Computed properties of Sb2PTe3 (Cm)

This crystal was derived from AsTe (P-3m1; itself a constructed crystal) by replacing 33.3% of the As by P in an ordered pattern, then replacing As by Sb.

Method
The DFT code relaxed the cell in r2SCAN+D3(BJ), with the DFT code's soft PAW datasets, plane waves to 500 eV, Gaussian smearing of 0.1 eV. A copy was also relaxed with rVV10.

Computing times, on virtual CPUs of a shared Intel Xeon server
Method | k-points | One run
r2SCAN+D3(BJ) | 8×5×8 | 6.9 min on 16 CPUs
rVV10 | 8×5×8 | 9.2 min on 16 CPUs
HSE12 | 5×3×5 | 4.6 min on 16 CPUs
HSE06+D3(BJ) | 5×3×5 | 3.7 min on 16 CPUs
One run is the wall time to compute the 24-atom cell from scratch, at fixed geometry with those k-points, plus any analysis of its bands, orbitals and charges, which differs between methods.

The formation energy's elemental references include orthorhombic P.

Structure
data_Sb2PTe3
_symmetry_space_group_name_H-M 'Cm'
_symmetry_Int_Tables_number 8
_cell_length_a 48.923
_cell_length_b 4.146
_cell_length_c 7.189
_cell_angle_alpha 90
_cell_angle_beta 97.71
_cell_angle_gamma 90
loop_
_atom_site_label
_atom_site_fract_x
_atom_site_fract_y
_atom_site_fract_z
P1 0.0572 0 0.0406
Sb1 0.5682 0 0.5704
P2 0.4391 0 0.4566
Sb2 0.9308 0 0.9241
Sb3 0.1403 0 0.8001
Sb4 0.652 0 0.3117
Sb5 0.8496 0 0.1971
P3 0.3606 0 0.7213
Sb6 0.2675 0 0.9396
Sb7 0.7649 0 0.4133
P4 0.7409 0 0.0691
Sb8 0.233 0 0.5663
Te1 0.185 0 0.1618
Te2 0.6806 0 0.6868
Te3 0.3179 0 0.3518
Te4 0.8249 0 0.8094
Te5 0.0305 0 0.7124
Te6 0.5301 0 0.1722
Te7 0.9661 0 0.3271
Te8 0.4678 0 0.7782
Te9 0.3916 0 0.0535
Te10 0.8943 0 0.5681
Te11 0.6011 0 0.9466
Te12 0.1059 0 0.4218

Stability
In r2SCAN+D3(BJ) it is unstable against its elements.

Properties
Property | r2SCAN+D3(BJ) | rVV10
Formation energy (eV/atom) | 0.038 | 0.030
Volume per atom (Å³) | 30.10 | 31.67

It has no band gap in r2SCAN+D3(BJ).